Relaxed structures from a DFT study of an adlayer of C2H5 on Al-terminated RuAl(100)

They can include metastable forms and reference structures, such as a clean host or a free molecule. Learned potentials proposed many of the starting structures, and made any amorphous part.

A slab (Al48C12H30Ru36), relaxed in rev-vdW-DF2 with the first 48 atoms held:
126
Lattice="10.7907 0 0 -4.1503 9.9606 0 0 0 27.5" pbc="T T F"
Al 0 0 6
Al 4.15 0.83 6
Al 8.3 1.66 6
Al 1.66 2.49 6
Al 5.81 3.32 6
Al -0.83 4.15 6
Al 3.32 4.98 6
Al 7.471 5.81 6
Al 0.83 6.64 6
Al 4.98 7.471 6
Al -1.66 8.3 6
Al 2.49 9.131 6
Ru 2.075 0.415 7.496
Ru 6.225 1.245 7.496
Ru -0.415 2.075 7.496
Ru 3.735 2.905 7.496
Ru 7.886 3.735 7.496
Ru 1.245 4.565 7.496
Ru 5.395 5.395 7.496
Ru -1.245 6.225 7.496
Ru 2.905 7.056 7.496
Ru 7.055 7.886 7.496
Ru 0.415 8.716 7.496
Ru 4.565 9.546 7.496
Al 0 0 8.993
Al 4.15 0.83 8.993
Al 8.3 1.66 8.993
Al 1.66 2.49 8.993
Al 5.81 3.32 8.993
Al -0.83 4.15 8.993
Al 3.32 4.98 8.993
Al 7.471 5.81 8.993
Al 0.83 6.64 8.993
Al 4.98 7.471 8.993
Al -1.66 8.3 8.993
Al 2.49 9.131 8.993
Ru 2.075 0.415 10.489
Ru 6.225 1.245 10.489
Ru -0.415 2.075 10.489
Ru 3.735 2.905 10.489
Ru 7.886 3.735 10.489
Ru 1.245 4.565 10.489
Ru 5.395 5.395 10.489
Ru -1.245 6.225 10.489
Ru 2.905 7.056 10.489
Ru 7.055 7.886 10.489
Ru 0.415 8.716 10.489
Ru 4.565 9.546 10.489
Al 0.004 0.005 11.993
Al 4.135 0.836 11.992
Al 8.289 1.676 11.978
Al 1.658 2.482 11.973
Al 5.829 3.316 11.98
Al -0.823 4.136 11.989
Al 3.324 4.985 11.993
Al 7.455 5.816 11.992
Al 0.818 6.656 11.978
Al 4.978 7.462 11.973
Al -1.641 8.296 11.98
Al 2.497 9.116 11.989
Ru 2.069 0.397 13.538
Ru 6.2 1.198 13.522
Ru -0.425 2.057 13.516
Ru 3.745 2.921 13.495
Ru 7.917 3.791 13.54
Ru 1.246 4.574 13.502
Ru 5.389 5.377 13.538
Ru -1.271 6.179 13.522
Ru 2.895 7.037 13.516
Ru 7.066 7.902 13.494
Ru 0.446 8.771 13.54
Ru 4.566 9.555 13.502
Al 1.659 2.489 14.738
Al 4.98 7.469 14.737
Al 8.272 1.68 14.759
Al 5.842 3.298 14.772
Al 0.801 6.66 14.759
Al -1.628 8.278 14.772
Al 4.127 0.874 15.062
Al -0.796 4.122 15.063
Al 3.306 4.971 15.075
Al 7.447 5.855 15.061
Al 2.525 9.102 15.062
Al 6.626 9.952 15.074
H 5.269 3.159 16.925
H -2.206 8.145 16.921
H 8.916 1.99 17.016
H 1.446 6.965 17.012
C 4.204 1.236 17.053
C -0.738 3.87 17.069
C 3.075 4.774 17.074
C 7.522 6.221 17.052
C 2.585 8.844 17.067
C 6.393 9.759 17.074
H 9.507 0.105 17.297
H 3.226 1.652 17.348
H 6.309 1.769 17.338
H 0.268 3.476 17.3
H 3.081 3.689 17.283
H 2.039 5.08 17.3
H 6.543 6.637 17.345
H -1.164 6.757 17.336
H 3.591 8.447 17.296
H 6.399 8.675 17.288
C 5.306 2.192 17.49
C -2.167 7.179 17.488
H 4.299 0.296 17.62
C 8.99 2.925 17.62
H 7.99 3.38 17.609
H -0.794 4.832 17.602
H 7.617 5.283 17.622
C 1.522 7.898 17.618
H 0.523 8.354 17.611
H 2.531 9.805 17.604
H 0.769 1.588 17.838
H 4.088 6.56 17.849
H 1.74 0.119 17.938
H 5.064 5.093 17.935
C 0.715 0.504 18.032
C 4.038 5.475 18.035
H 5.235 2.51 18.546
H -2.239 7.499 18.543
H 9.19 2.577 18.649
H 1.724 7.546 18.645
H 0.421 0.385 19.09
H 3.748 5.345 19.093

A slab (Al48C12H30Ru36), relaxed in rev-vdW-DF2 with the first 48 atoms held:
126
Lattice="10.7907 0 0 -4.1503 9.9606 0 0 0 27.5" pbc="T T F"
Al 0 0 6
Al 4.15 0.83 6
Al 8.3 1.66 6
Al 1.66 2.49 6
Al 5.81 3.32 6
Al -0.83 4.15 6
Al 3.32 4.98 6
Al 7.471 5.81 6
Al 0.83 6.64 6
Al 4.98 7.471 6
Al -1.66 8.3 6
Al 2.49 9.131 6
Ru 2.075 0.415 7.496
Ru 6.225 1.245 7.496
Ru -0.415 2.075 7.496
Ru 3.735 2.905 7.496
Ru 7.886 3.735 7.496
Ru 1.245 4.565 7.496
Ru 5.395 5.395 7.496
Ru -1.245 6.225 7.496
Ru 2.905 7.056 7.496
Ru 7.055 7.886 7.496
Ru 0.415 8.716 7.496
Ru 4.565 9.546 7.496
Al 0 0 8.993
Al 4.15 0.83 8.993
Al 8.3 1.66 8.993
Al 1.66 2.49 8.993
Al 5.81 3.32 8.993
Al -0.83 4.15 8.993
Al 3.32 4.98 8.993
Al 7.471 5.81 8.993
Al 0.83 6.64 8.993
Al 4.98 7.471 8.993
Al -1.66 8.3 8.993
Al 2.49 9.131 8.993
Ru 2.075 0.415 10.489
Ru 6.225 1.245 10.489
Ru -0.415 2.075 10.489
Ru 3.735 2.905 10.489
Ru 7.886 3.735 10.489
Ru 1.245 4.565 10.489
Ru 5.395 5.395 10.489
Ru -1.245 6.225 10.489
Ru 2.905 7.056 10.489
Ru 7.055 7.886 10.489
Ru 0.415 8.716 10.489
Ru 4.565 9.546 10.489
Al 0.01 0.02 11.996
Al 4.13 0.83 12
Al 8.292 1.667 11.968
Al 1.661 2.47 11.983
Al 5.824 3.309 11.971
Al -0.82 4.149 11.988
Al 3.31 4.981 11.988
Al 7.457 5.822 11.971
Al 0.829 6.66 11.983
Al 4.989 7.464 11.968
Al -1.64 8.301 12
Al 2.48 9.111 11.996
Ru 6.199 1.192 13.517
Ru -0.425 2.085 13.518
Ru 3.743 2.915 13.5
Ru 7.919 3.76 13.513
Ru 1.245 4.565 13.515
Ru 5.362 5.37 13.513
Ru -1.253 6.216 13.5
Ru 2.915 7.045 13.518
Ru 7.081 7.939 13.516
Ru 4.565 9.546 13.482
Ru 2.078 0.36 13.574
Ru 0.412 8.77 13.573
Al 8.277 1.659 14.743
Al 5.003 7.471 14.742
Al 1.665 2.467 14.755
Al 5.843 3.293 14.763
Al 7.438 5.837 14.763
Al 0.825 6.664 14.755
Al 10.765 0.028 15.069
Al 4.136 0.875 15.08
Al -0.806 4.162 15.069
Al 3.296 4.968 15.069
Al -1.646 8.255 15.079
Al 2.515 9.102 15.068
H 5.363 3.152 16.886
H 7.919 5.973 16.883
C 10.495 0.223 17.066
C 4.296 1.234 17.067
C -0.79 4.271 17.084
C 3.28 4.86 17.084
C -1.81 7.893 17.065
C 2.778 8.901 17.066
H 9.457 0.595 17.156
H 0.966 2.026 17.175
H 1.513 7.098 17.165
H 3.817 8.533 17.161
H 6.413 1.77 17.293
H 6.863 7.354 17.282
H 3.332 1.647 17.405
H 3.283 3.791 17.361
H 0.185 3.898 17.441
H 2.306 5.233 17.441
H -0.792 5.34 17.36
H -0.847 7.48 17.406
C 5.412 2.191 17.463
H 7.877 3.938 17.542
H 5.404 5.189 17.543
C 7.864 6.936 17.458
H 4.419 0.285 17.612
H 8.855 2.469 17.578
H 4.431 6.66 17.576
H -1.934 8.841 17.611
H 6.325 9.207 17.577
H 2.791 9.877 17.578
C 0.654 1.164 17.804
C 8.871 3.547 17.82
C 4.411 5.583 17.819
C 1.827 7.957 17.799
H 1.58 0.655 18.103
H 0.902 8.464 18.102
H 5.367 2.532 18.513
H 7.903 6.597 18.509
H 0.212 1.606 18.713
H 2.269 7.507 18.704
H 8.951 3.621 18.919
H 4.33 5.512 18.918

A slab (Al48C12H30Ru36), relaxed in rev-vdW-DF2 with the first 48 atoms held:
126
Lattice="10.7907 0 0 -4.1503 9.9606 0 0 0 27.5" pbc="T T F"
Al 0 0 6
Al 4.15 0.83 6
Al 8.3 1.66 6
Al 1.66 2.49 6
Al 5.81 3.32 6
Al -0.83 4.15 6
Al 3.32 4.98 6
Al 7.471 5.81 6
Al 0.83 6.64 6
Al 4.98 7.471 6
Al -1.66 8.3 6
Al 2.49 9.131 6
Ru 2.075 0.415 7.496
Ru 6.225 1.245 7.496
Ru -0.415 2.075 7.496
Ru 3.735 2.905 7.496
Ru 7.886 3.735 7.496
Ru 1.245 4.565 7.496
Ru 5.395 5.395 7.496
Ru -1.245 6.225 7.496
Ru 2.905 7.056 7.496
Ru 7.055 7.886 7.496
Ru 0.415 8.716 7.496
Ru 4.565 9.546 7.496
Al 0 0 8.993
Al 4.15 0.83 8.993
Al 8.3 1.66 8.993
Al 1.66 2.49 8.993
Al 5.81 3.32 8.993
Al -0.83 4.15 8.993
Al 3.32 4.98 8.993
Al 7.471 5.81 8.993
Al 0.83 6.64 8.993
Al 4.98 7.471 8.993
Al -1.66 8.3 8.993
Al 2.49 9.131 8.993
Ru 2.075 0.415 10.489
Ru 6.225 1.245 10.489
Ru -0.415 2.075 10.489
Ru 3.735 2.905 10.489
Ru 7.886 3.735 10.489
Ru 1.245 4.565 10.489
Ru 5.395 5.395 10.489
Ru -1.245 6.225 10.489
Ru 2.905 7.056 10.489
Ru 7.055 7.886 10.489
Ru 0.415 8.716 10.489
Ru 4.565 9.546 10.489
Al 0.015 0.002 11.973
Al 4.169 0.828 11.996
Al 8.299 1.649 11.993
Al 1.661 2.504 12.002
Al 5.795 3.328 11.995
Al -0.843 4.147 11.977
Al 3.32 4.959 11.979
Al 7.486 5.794 11.973
Al 0.838 6.637 11.985
Al 4.971 7.473 11.983
Al -1.675 8.311 11.971
Al 2.488 9.15 11.975
Ru 2.108 0.465 13.526
Ru -0.423 2.068 13.518
Ru 7.853 3.672 13.54
Ru 1.233 4.572 13.516
Ru 5.402 5.413 13.495
Ru -1.213 6.246 13.515
Ru 2.904 7.053 13.505
Ru 7.023 7.864 13.51
Ru 0.403 8.703 13.493
Ru 4.578 9.542 13.501
Ru 6.228 1.309 13.557
Ru 3.744 2.852 13.561
Al 3.324 4.958 14.747
Al 2.482 9.152 14.722
Al -0.855 4.149 14.758
Al 7.5 5.786 14.761
Al -1.69 8.324 14.766
Al -4.122 9.958 14.762
Al 4.947 7.463 15.048
Al 4.184 0.788 15.073
Al 8.326 1.615 15.109
Al 1.651 2.517 15.062
Al 5.775 3.387 15.083
Al 0.858 6.652 15.064
H 7.06 5.675 16.898
H -1.121 8.506 16.91
H 8.073 0.111 17.098
C 4.131 0.446 17.068
C 8.086 1.218 17.081
C 1.423 2.719 17.056
C 5.846 3.849 17.057
C 0.898 6.748 17.078
C 4.939 7.545 17.067
H 0.387 3.091 17.151
H 2.679 4.521 17.167
H 6.217 9.326 17.205
H 7.041 1.504 17.287
H 7.999 4.204 17.274
H 4.922 4.401 17.292
H 5.121 0.053 17.367
H 1.872 6.358 17.419
H 0.915 7.814 17.363
H 3.98 7.995 17.383
H -2.115 9.887 17.426
C 7.038 4.704 17.462
H 4.919 6.521 17.479
H 7.066 7.807 17.533
C -1.113 9.448 17.518
H 4.022 1.4 17.606
H 1.406 1.74 17.561
H -0.27 4.957 17.562
H -1.224 6.442 17.552
H 5.815 2.945 17.688
C 6.103 8.324 17.677
C 2.371 3.657 17.795
C -0.234 6.032 17.816
H 10.005 1.324 18.144
H 3.299 3.152 18.092
C 8.977 1.701 18.231
H 9.05 2.799 18.276
H 7.026 5.029 18.518
H -1 9.082 18.554
H 1.927 4.096 18.704
H 5.988 8.52 18.758
H -0.143 6.091 18.915
H 8.593 1.369 19.211

A slab (Al48C12H30Ru36), relaxed in rev-vdW-DF2 with the first 48 atoms held:
126
Lattice="10.7907 0 0 -4.1503 9.9606 0 0 0 27.5" pbc="T T F"
Al 0 0 6
Al 4.15 0.83 6
Al 8.3 1.66 6
Al 1.66 2.49 6
Al 5.81 3.32 6
Al -0.83 4.15 6
Al 3.32 4.98 6
Al 7.471 5.81 6
Al 0.83 6.64 6
Al 4.98 7.471 6
Al -1.66 8.3 6
Al 2.49 9.131 6
Ru 2.075 0.415 7.496
Ru 6.225 1.245 7.496
Ru -0.415 2.075 7.496
Ru 3.735 2.905 7.496
Ru 7.886 3.735 7.496
Ru 1.245 4.565 7.496
Ru 5.395 5.395 7.496
Ru -1.245 6.225 7.496
Ru 2.905 7.056 7.496
Ru 7.055 7.886 7.496
Ru 0.415 8.716 7.496
Ru 4.565 9.546 7.496
Al 0 0 8.993
Al 4.15 0.83 8.993
Al 8.3 1.66 8.993
Al 1.66 2.49 8.993
Al 5.81 3.32 8.993
Al -0.83 4.15 8.993
Al 3.32 4.98 8.993
Al 7.471 5.81 8.993
Al 0.83 6.64 8.993
Al 4.98 7.471 8.993
Al -1.66 8.3 8.993
Al 2.49 9.131 8.993
Ru 2.075 0.415 10.489
Ru 6.225 1.245 10.489
Ru -0.415 2.075 10.489
Ru 3.735 2.905 10.489
Ru 7.886 3.735 10.489
Ru 1.245 4.565 10.489
Ru 5.395 5.395 10.489
Ru -1.245 6.225 10.489
Ru 2.905 7.056 10.489
Ru 7.055 7.886 10.489
Ru 0.415 8.716 10.489
Ru 4.565 9.546 10.489
Al 4.17 0.824 11.976
Al 8.313 1.655 11.989
Al 1.654 2.492 11.995
Al 5.802 3.329 11.989
Al -0.848 4.16 11.987
Al 3.318 4.971 11.967
Al 7.492 5.801 11.985
Al 0.831 6.622 11.985
Al 4.988 7.478 11.993
Al -1.679 8.304 11.991
Al 2.479 9.147 11.971
Al 6.641 9.956 11.977
Ru 2.087 0.43 13.495
Ru 6.264 1.304 13.539
Ru -0.42 2.079 13.53
Ru 3.731 2.886 13.518
Ru 1.232 4.546 13.514
Ru 5.406 5.415 13.49
Ru -1.215 6.281 13.547
Ru 2.901 7.06 13.488
Ru 7.055 7.87 13.547
Ru 0.387 8.666 13.509
Ru 4.558 9.536 13.505
Ru 7.854 3.678 13.552
Al 3.319 4.977 14.727
Al 2.459 9.143 14.73
Al 4.188 0.809 14.761
Al -0.859 4.171 14.773
Al 7.499 5.788 14.779
Al -4.146 9.956 14.755
Al 4.951 7.46 15.048
Al 8.341 1.618 15.119
Al 1.672 2.488 15.065
Al 5.757 3.374 15.059
Al 0.868 6.61 15.059
Al -1.667 8.354 15.072
H 3.684 0.723 16.899
C 5.704 3.789 17.041
H -0.177 4.463 17.03
H 6.893 5.632 16.962
H 8.017 0.113 17.103
C 8.034 1.22 17.085
C 1.447 2.284 17.058
C 0.933 6.356 17.064
C 4.726 7.475 17.056
C -1.492 8.74 17.059
H 6.98 1.511 17.233
H 0.402 2.581 17.241
H 4.748 4.308 17.238
H 0.628 9.311 17.245
H 1.45 1.196 17.252
H 1.938 5.957 17.294
H 3.734 7.925 17.255
H 7.829 4.173 17.384
H 4.636 6.438 17.425
H -2.454 9.155 17.399
H 6.015 9.211 17.416
C -0.38 9.71 17.447
C 6.855 4.663 17.522
C -0.134 5.413 17.611
H -1.141 5.853 17.56
H 0.883 7.319 17.598
H -1.365 7.806 17.628
H 5.661 2.871 17.651
H 2.402 4.067 17.91
H 6.753 7.666 17.851
C 5.8 8.215 17.851
H 3.385 2.608 18.03
C 2.352 2.979 18.076
H 9.869 1.257 18.287
C 8.865 1.704 18.279
H 9.005 2.796 18.285
H 3.745 0.056 18.508
H 6.777 4.972 18.58
H 0.04 5.094 18.654
H 5.52 8.393 18.904
H 2.001 2.831 19.113
H 8.388 1.439 19.239

A slab (Al48C14H35Ru36), relaxed in rev-vdW-DF2 with the first 48 atoms held:
133
Lattice="10.7907 0 0 -4.1503 9.9606 0 0 0 27.5" pbc="T T F"
Al 0 0 6
Al 4.15 0.83 6
Al 8.3 1.66 6
Al 1.66 2.49 6
Al 5.81 3.32 6
Al -0.83 4.15 6
Al 3.32 4.98 6
Al 7.471 5.81 6
Al 0.83 6.64 6
Al 4.98 7.471 6
Al -1.66 8.3 6
Al 2.49 9.131 6
Ru 2.075 0.415 7.496
Ru 6.225 1.245 7.496
Ru -0.415 2.075 7.496
Ru 3.735 2.905 7.496
Ru 7.886 3.735 7.496
Ru 1.245 4.565 7.496
Ru 5.395 5.395 7.496
Ru -1.245 6.225 7.496
Ru 2.905 7.056 7.496
Ru 7.055 7.886 7.496
Ru 0.415 8.716 7.496
Ru 4.565 9.546 7.496
Al 0 0 8.993
Al 4.15 0.83 8.993
Al 8.3 1.66 8.993
Al 1.66 2.49 8.993
Al 5.81 3.32 8.993
Al -0.83 4.15 8.993
Al 3.32 4.98 8.993
Al 7.471 5.81 8.993
Al 0.83 6.64 8.993
Al 4.98 7.471 8.993
Al -1.66 8.3 8.993
Al 2.49 9.131 8.993
Ru 2.075 0.415 10.489
Ru 6.225 1.245 10.489
Ru -0.415 2.075 10.489
Ru 3.735 2.905 10.489
Ru 7.886 3.735 10.489
Ru 1.245 4.565 10.489
Ru 5.395 5.395 10.489
Ru -1.245 6.225 10.489
Ru 2.905 7.056 10.489
Ru 7.055 7.886 10.489
Ru 0.415 8.716 10.489
Ru 4.565 9.546 10.489
Al 10.766 0.015 12.002
Al 4.135 0.822 11.979
Al 8.314 1.651 11.99
Al 1.676 2.469 11.991
Al 5.829 3.309 11.993
Al -0.843 4.146 11.988
Al 3.31 4.994 11.964
Al 7.465 5.819 11.973
Al 0.844 6.637 11.967
Al 4.996 7.467 11.994
Al -1.662 8.31 11.995
Al 2.484 9.141 11.992
Ru 6.224 1.23 13.527
Ru -0.366 2.104 13.535
Ru 3.761 2.919 13.485
Ru 7.891 3.732 13.522
Ru 1.223 4.521 13.496
Ru 5.389 5.375 13.499
Ru -1.24 6.235 13.486
Ru 2.931 7.108 13.516
Ru 7.058 7.941 13.527
Ru 0.404 8.702 13.513
Ru 4.545 9.501 13.547
Ru 2.018 0.39 13.553
Al 4.112 0.831 14.747
Al 3.295 4.999 14.741
Al 7.461 5.829 14.738
Al 0.856 6.61 14.743
Al 8.328 1.649 14.761
Al 1.725 2.501 15.041
Al -0.832 4.169 15.043
Al 5.02 7.436 15.031
Al 10.732 0.048 15.075
Al 5.836 3.317 15.058
Al -1.659 8.304 15.084
Al 2.466 9.106 15.113
H 4.029 1.343 16.859
H 9.007 1.95 16.878
H 4.153 5.121 16.907
H 0.34 6.378 16.942
H -1.859 6.644 16.851
H 0.765 9.016 16.886
C 2.212 2.55 17.011
C -0.687 4.418 17.049
C 4.854 7.191 17.024
C -2.071 7.72 16.993
H -3.173 7.785 16.971
C 1.819 9.319 17.046
H 8.242 0.345 17.127
C 10.429 0.275 17.07
H 5.92 0.462 17.103
C 5.949 3.248 17.084
H 2.86 6.356 17.055
H 2.566 0.405 17.239
H 2.773 3.479 17.215
H 7.084 5.159 17.16
H 6.45 2.291 17.314
C 9.109 0.966 17.4
C 3.066 1.365 17.423
H -1.667 4.724 17.433
H 1.38 4.999 17.39
C 3.876 6.089 17.384
H 0.469 0.851 17.497
H 4.933 3.134 17.49
H -0.479 3.446 17.521
C 0.372 5.409 17.509
H 5.839 6.991 17.472
H 4.504 8.136 17.459
H 6.303 9.259 17.574
H 1.319 2.604 17.653
C 6.666 4.379 17.833
H 7.514 4.009 18.427
C -1.599 8.111 18.397
C 2.223 8.816 18.437
H 8.986 1.231 18.467
H 3.399 1.378 18.477
H 5.998 4.914 18.522
H 3.807 5.859 18.464
H 2.141 7.725 18.529
H -0.511 8.257 18.459
H 0.261 5.723 18.562
H -2.075 9.039 18.743
H 3.251 9.091 18.715
H -1.864 7.33 19.132
H 1.564 9.251 19.209

A slab (Al48C14H35Ru36), relaxed in rev-vdW-DF2 with the first 48 atoms held:
133
Lattice="10.7907 0 0 -4.1503 9.9606 0 0 0 27.5" pbc="T T F"
Al 0 0 6
Al 4.15 0.83 6
Al 8.3 1.66 6
Al 1.66 2.49 6
Al 5.81 3.32 6
Al -0.83 4.15 6
Al 3.32 4.98 6
Al 7.471 5.81 6
Al 0.83 6.64 6
Al 4.98 7.471 6
Al -1.66 8.3 6
Al 2.49 9.131 6
Ru 2.075 0.415 7.496
Ru 6.225 1.245 7.496
Ru -0.415 2.075 7.496
Ru 3.735 2.905 7.496
Ru 7.886 3.735 7.496
Ru 1.245 4.565 7.496
Ru 5.395 5.395 7.496
Ru -1.245 6.225 7.496
Ru 2.905 7.056 7.496
Ru 7.055 7.886 7.496
Ru 0.415 8.716 7.496
Ru 4.565 9.546 7.496
Al 0 0 8.993
Al 4.15 0.83 8.993
Al 8.3 1.66 8.993
Al 1.66 2.49 8.993
Al 5.81 3.32 8.993
Al -0.83 4.15 8.993
Al 3.32 4.98 8.993
Al 7.471 5.81 8.993
Al 0.83 6.64 8.993
Al 4.98 7.471 8.993
Al -1.66 8.3 8.993
Al 2.49 9.131 8.993
Ru 2.075 0.415 10.489
Ru 6.225 1.245 10.489
Ru -0.415 2.075 10.489
Ru 3.735 2.905 10.489
Ru 7.886 3.735 10.489
Ru 1.245 4.565 10.489
Ru 5.395 5.395 10.489
Ru -1.245 6.225 10.489
Ru 2.905 7.056 10.489
Ru 7.055 7.886 10.489
Ru 0.415 8.716 10.489
Ru 4.565 9.546 10.489
Al 10.774 0.01 11.992
Al 4.14 0.848 11.988
Al 8.315 1.662 11.981
Al 1.682 2.488 11.999
Al 5.808 3.296 11.991
Al -0.824 4.146 12.009
Al 3.304 4.98 11.988
Al 7.466 5.818 11.969
Al 0.827 6.617 11.971
Al 5.002 7.462 11.964
Al -1.655 8.308 11.989
Al 2.478 9.147 11.985
Ru 2.028 0.415 13.536
Ru 6.23 1.243 13.537
Ru -0.355 2.085 13.542
Ru 7.874 3.735 13.505
Ru 5.379 5.339 13.501
Ru -1.252 6.224 13.508
Ru 2.912 7.074 13.465
Ru 7.093 7.933 13.513
Ru 0.407 8.714 13.491
Ru 4.54 9.527 13.501
Ru 3.742 2.963 13.553
Ru 1.26 4.509 13.56
Al 4.135 0.84 14.746
Al 7.451 5.831 14.747
Al 0.835 6.616 14.734
Al 5.014 7.445 14.731
Al 8.332 1.657 14.756
Al -0.849 4.144 15.039
Al 3.313 5.07 15.044
Al 2.462 9.103 15.039
Al 6.575 9.953 15.048
Al 1.692 2.494 15.131
Al 5.804 3.304 15.116
Al -1.64 8.31 15.057
H 4.766 7.339 16.837
H 2.512 1.053 16.929
H 9.092 1.815 16.923
H 3.387 2.569 16.913
C 10.38 0.043 17.038
C 2.369 2.148 17.026
H 7.063 2.462 17.047
C 3.508 5.537 17.004
H -2.492 6.16 17.028
H -0.003 6.221 17.041
H 1.506 7.868 17.024
C 2.133 8.782 17.015
H 8.215 0.27 17.141
C 6.36 3.317 17.078
C -0.775 4.161 17.053
H 7.042 4.188 17.122
C -1.672 8.206 17.077
H 5.672 5.837 17.183
H 4.714 0.346 17.256
H 2.618 6.109 17.299
C 9.127 0.818 17.417
H -0.358 3.198 17.38
C 4.726 6.358 17.384
H -0.636 8.078 17.428
H 6.137 8.975 17.42
H 0.465 0.469 17.546
H 9.001 4.206 17.479
H 1.157 4.981 17.535
H 3.052 8.485 17.548
H -2 9.168 17.499
H 3.492 4.617 17.604
C 0.106 5.27 17.605
C -2.559 7.095 17.631
H 7.177 7.394 17.636
C 1.419 9.867 17.811
H 6.245 0.738 18.045
H 4.82 2.481 18.423
C 5.612 3.24 18.415
H 4.736 6.681 18.443
H 9.042 1.057 18.494
C 1.898 2.433 18.456
H 0.868 2.098 18.645
H 1.939 3.503 18.701
H 5.147 4.196 18.685
H -0.099 5.53 18.659
H -2.301 6.789 18.66
H 1.001 9.499 18.765
H 2.54 1.915 19.191
H 6.306 2.989 19.236

A slab (Al48C14H35Ru36), relaxed in rev-vdW-DF2 with the first 48 atoms held:
133
Lattice="10.7907 0 0 -4.1503 9.9606 0 0 0 27.5" pbc="T T F"
Al 0 0 6
Al 4.15 0.83 6
Al 8.3 1.66 6
Al 1.66 2.49 6
Al 5.81 3.32 6
Al -0.83 4.15 6
Al 3.32 4.98 6
Al 7.471 5.81 6
Al 0.83 6.64 6
Al 4.98 7.471 6
Al -1.66 8.3 6
Al 2.49 9.131 6
Ru 2.075 0.415 7.496
Ru 6.225 1.245 7.496
Ru -0.415 2.075 7.496
Ru 3.735 2.905 7.496
Ru 7.886 3.735 7.496
Ru 1.245 4.565 7.496
Ru 5.395 5.395 7.496
Ru -1.245 6.225 7.496
Ru 2.905 7.056 7.496
Ru 7.055 7.886 7.496
Ru 0.415 8.716 7.496
Ru 4.565 9.546 7.496
Al 0 0 8.993
Al 4.15 0.83 8.993
Al 8.3 1.66 8.993
Al 1.66 2.49 8.993
Al 5.81 3.32 8.993
Al -0.83 4.15 8.993
Al 3.32 4.98 8.993
Al 7.471 5.81 8.993
Al 0.83 6.64 8.993
Al 4.98 7.471 8.993
Al -1.66 8.3 8.993
Al 2.49 9.131 8.993
Ru 2.075 0.415 10.489
Ru 6.225 1.245 10.489
Ru -0.415 2.075 10.489
Ru 3.735 2.905 10.489
Ru 7.886 3.735 10.489
Ru 1.245 4.565 10.489
Ru 5.395 5.395 10.489
Ru -1.245 6.225 10.489
Ru 2.905 7.056 10.489
Ru 7.055 7.886 10.489
Ru 0.415 8.716 10.489
Ru 4.565 9.546 10.489
Al 10.765 0.016 12.002
Al 4.135 0.822 11.979
Al 8.314 1.651 11.99
Al 1.676 2.469 11.991
Al 5.829 3.309 11.993
Al -0.843 4.146 11.988
Al 3.311 4.995 11.964
Al 7.465 5.819 11.973
Al 0.844 6.637 11.968
Al 4.996 7.467 11.994
Al -1.662 8.311 11.995
Al 2.483 9.141 11.992
Ru 6.224 1.229 13.528
Ru -0.366 2.105 13.535
Ru 3.761 2.919 13.484
Ru 7.891 3.732 13.523
Ru 1.222 4.522 13.495
Ru 5.389 5.376 13.499
Ru -1.24 6.235 13.486
Ru 2.931 7.108 13.516
Ru 7.058 7.941 13.527
Ru 0.404 8.703 13.514
Ru 4.544 9.501 13.547
Ru 2.018 0.39 13.553
Al 4.112 0.831 14.747
Al 3.294 4.999 14.741
Al 7.461 5.829 14.738
Al 0.856 6.61 14.744
Al 8.327 1.649 14.762
Al 1.723 2.501 15.041
Al -0.832 4.17 15.043
Al 5.02 7.437 15.032
Al 10.731 0.049 15.075
Al 5.836 3.316 15.058
Al -1.658 8.305 15.084
Al 2.466 9.104 15.114
H 4.027 1.347 16.862
H 9.001 1.949 16.881
H 4.15 5.126 16.905
H 0.343 6.379 16.94
H -1.856 6.646 16.851
H 0.764 9.02 16.886
C 2.208 2.552 17.011
C -0.687 4.422 17.049
C 4.856 7.194 17.025
C -2.072 7.721 16.993
H -3.173 7.784 16.97
C 1.819 9.319 17.046
H 8.239 0.341 17.125
C 10.426 0.277 17.07
H 5.924 0.462 17.102
C 5.937 3.251 17.085
H 2.861 6.362 17.062
H 2.564 0.408 17.241
H 2.767 3.482 17.214
H 7.068 5.164 17.162
H 6.417 2.287 17.326
C 9.104 0.964 17.4
C 3.063 1.369 17.424
H -1.668 4.731 17.429
H 1.38 5.001 17.398
C 3.876 6.093 17.386
H 0.465 0.856 17.497
H 4.915 3.158 17.481
H -0.483 3.45 17.524
C 0.372 5.412 17.511
H 5.84 6.992 17.474
H 4.507 8.139 17.46
H 6.303 9.261 17.574
H 1.314 2.605 17.651
C 6.667 4.373 17.834
H 7.529 3.995 18.402
C -1.601 8.115 18.397
C 2.221 8.816 18.438
H 8.979 1.226 18.468
H 3.395 1.383 18.479
H 6.014 4.897 18.546
H 3.812 5.858 18.466
H 2.134 7.725 18.532
H -0.514 8.265 18.46
H 0.256 5.73 18.562
H -2.082 9.041 18.743
H 3.25 9.087 18.716
H -1.864 7.333 19.132
H 1.564 9.254 19.21
